Relaxed structures from a DFT study of gaseous Nb(NtBu)F; name: (tert-butylimido)fluoroniobium

They can include metastable forms and fragments. An ion may have rearranged or come apart. Learned potentials proposed many of the starting structures.

The neutral form of Nb(NtBu)F (4 C, 1 F, 9 H, 1 N and 1 Nb atoms, triplet), relaxed in ωB97X-D3(BJ):
16
pbc="F F F"
Nb 1.643 -1.867 -1.786
C 0.632 0.12 1.359
C -0.005 0.185 -0.035
C -1.418 -0.414 -0.006
C -0.049 1.635 -0.537
N 0.807 -0.592 -0.949
H 0.679 -0.922 1.711
H 0.045 0.708 2.084
H 1.656 0.523 1.332
H -2.07 0.157 0.675
H -1.383 -1.46 0.337
H -1.863 -0.395 -1.013
H -0.484 1.679 -1.547
H -0.659 2.261 0.134
H 0.967 2.057 -0.58
F 1.501 -3.676 -1.179

The cation of Nb(NtBu)F (4 C, 1 F, 9 H, 1 N and 1 Nb atoms, charge +1, doublet), relaxed in ωB97X-D3(BJ):
16
pbc="F F F"
Nb 1.858 -1.51 -1.893
C 0.557 -0.072 1.56
C 0.062 0.11 0.121
C -1.308 -0.541 -0.096
C 0.06 1.585 -0.296
N 1.015 -0.581 -0.755
H 0.592 -1.137 1.834
H -0.137 0.435 2.246
H 1.556 0.37 1.695
H -2.053 -0.042 0.542
H -1.286 -1.608 0.172
H -1.631 -0.444 -1.144
H -0.264 1.7 -1.341
H -0.643 2.139 0.343
H 1.058 2.034 -0.176
F 0.562 -2.439 -2.811

The anion of Nb(NtBu)F (4 C, 1 F, 9 H, 1 N and 1 Nb atoms, charge -1, quartet), relaxed in ωB97X-D3(BJ):
16
pbc="F F F"
Nb -0.551 2.899 0.937
C 0.755 -0.117 -1.416
C 0.129 -0.119 -0.008
C -1.24 -0.826 -0.067
C 1.054 -0.894 0.952
N -0.027 1.226 0.454
H 1.729 0.399 -1.386
H 0.904 -1.142 -1.807
H 0.104 0.437 -2.111
H -1.701 -0.823 0.934
H -1.912 -0.278 -0.748
H -1.155 -1.872 -0.417
H 2.032 -0.391 1.008
H 0.619 -0.894 1.964
H 1.206 -1.941 0.627
F -1.945 4.336 1.083
